Relaxed structures from a DFT study of Si3Ge (P-4m2) with Al on 2.08% of the Si sites (7.5×10²⁰ cm⁻³); ordered alloy, periodic array of neutral dopants, site beside 2 Si and 2 Ge, at the undoped r2SCAN lattice

They can include metastable forms, forms that only their symmetry keeps from distorting, and reference structures, such as a clean host or a free molecule. Many lattices were held, and may come from another functional.

A doped cell (1 Al, 16 Ge and 47 Si atoms), relaxed in r2SCAN on the undoped crystal's lattice:
64
Lattice="0 0 -10.9852 7.7711 7.7711 5.4926 7.7711 -7.7711 -5.4926" pbc="T T T"
Si 5.839 -3.892 -12.382
Si 9.714 -3.836 -12.356
Ge 3.889 -3.882 -10.985
Ge 7.775 -3.869 -10.968
Ge 11.653 -3.869 -10.968
Si 7.774 -5.828 -9.585
Si 3.879 -1.932 -9.588
Si 7.759 -1.933 -9.568
Si 11.668 -1.933 -9.568
Si 7.781 1.943 -9.578
Si 11.647 1.943 -9.578
Si 5.828 -5.828 -8.242
Si 5.813 -1.928 -8.239
Si 9.714 -1.943 -8.236
Al 1.943 1.943 -8.239
Si 5.841 1.943 -8.25
Si 9.714 1.943 -8.239
Si 13.586 1.943 -8.25
Si 5.819 -3.874 -6.91
Si 9.714 -3.889 -6.892
Si 1.943 -0.05 -6.863
Si 5.818 0.007 -6.889
Si 9.714 0 -6.891
Si 13.61 0.007 -6.889
Si 5.818 3.879 -6.889
Si 9.714 3.885 -6.891
Ge 7.754 -3.889 -5.509
Ge 3.882 -0.017 -5.476
Ge 7.767 -0.004 -5.493
Ge 11.66 -0.004 -5.493
Ge 7.767 3.889 -5.493
Si 7.721 -5.828 -4.122
Si 3.897 -1.953 -4.076
Si 7.778 -1.953 -4.096
Si 11.65 -1.953 -4.096
Si 3.882 1.943 -4.093
Si 7.771 1.943 -4.094
Si 11.656 1.943 -4.094
Si 7.778 5.839 -4.096
Si 5.844 -1.958 -2.746
Si 1.943 -1.943 -2.743
Si 9.714 -1.93 -2.736
Si 1.943 1.943 -2.746
Si 5.828 1.943 -2.749
Si 9.714 1.943 -2.747
Si 5.844 5.844 -2.746
Si 9.714 5.815 -2.736
Si 1.943 0.003 -1.4
Si 5.838 -0.012 -1.417
Si 9.714 0.01 -1.407
Si 13.59 -0.012 -1.417
Si 5.838 3.897 -1.417
Si 9.714 3.876 -1.407
Ge 3.902 0.004 -0.017
Ge 7.772 0.001 0
Ge 11.655 0.001 0
Ge 15.525 0.004 -0.017
Ge 3.902 3.882 -0.017
Ge 7.772 3.884 0
Ge 11.655 3.884 0
Ge 7.775 7.754 0.017
Si 3.935 1.943 1.37
Si 7.759 5.819 1.417
Si 5.813 5.813 2.746

A doped cell (1 Al, 16 Ge and 47 Si atoms), relaxed in r2SCAN on the undoped crystal's lattice:
64
Lattice="0 0 -10.9852 7.7711 7.7711 5.4926 7.7711 -7.7711 -5.4926" pbc="T T T"
Al 7.772 -5.826 -15.07
Si 5.812 -3.889 -12.373
Si 9.733 -3.889 -12.373
Ge 7.773 -7.764 -10.989
Ge 3.877 -3.868 -10.971
Ge 7.772 -3.887 -10.991
Ge 11.667 -3.867 -10.97
Si 7.772 -5.825 -9.584
Si 3.87 -1.922 -9.583
Si 7.772 -1.942 -9.587
Si 11.674 -1.921 -9.582
Si 3.9 1.945 -9.575
Si 7.772 1.944 -9.584
Si 11.643 1.945 -9.575
Si 5.817 -1.932 -8.255
Si 9.727 -1.931 -8.255
Si 5.832 -5.826 -8.24
Si 9.712 -5.826 -8.24
Si 1.935 -1.928 -8.235
Si 13.61 -1.927 -8.235
Si 1.999 1.945 -8.205
Si 5.839 1.945 -8.244
Si 9.705 1.944 -8.243
Si 13.546 1.946 -8.205
Si 5.837 -3.868 -6.914
Si 9.707 -3.868 -6.914
Si 1.962 0.008 -6.88
Si 5.83 0.002 -6.896
Si 9.714 0.002 -6.895
Si 13.583 0.009 -6.88
Si 5.829 3.887 -6.897
Si 9.714 3.887 -6.897
Ge 3.899 -3.892 -5.501
Ge 7.773 -3.857 -5.525
Ge 11.646 -3.892 -5.503
Ge 3.897 -0.011 -5.478
Ge 7.772 0.011 -5.488
Ge 11.648 -0.012 -5.477
Ge 7.772 3.884 -5.491
Si 3.902 -1.959 -4.091
Si 11.642 -1.959 -4.091
Si 7.772 -1.94 -4.106
Si 3.886 1.946 -4.091
Si 7.772 1.947 -4.09
Si 11.658 1.946 -4.091
Si 7.772 5.831 -4.106
Si 13.59 -1.95 -2.763
Si 1.955 -1.949 -2.763
Si 5.838 -1.953 -2.744
Si 9.707 -1.953 -2.744
Si 5.829 1.945 -2.745
Si 9.716 1.945 -2.745
Si 1.937 -0.014 -1.421
Si 5.826 -0.003 -1.405
Si 9.72 -0.003 -1.405
Si 13.608 -0.014 -1.422
Si 5.826 3.893 -1.406
Si 9.719 3.892 -1.405
Ge 3.875 0.011 -0.009
Ge 7.773 0.002 -0.005
Ge 11.671 0.011 -0.009
Ge 7.773 3.887 -0.005
Si 7.773 5.831 1.397
Ge 7.773 7.748 5.459
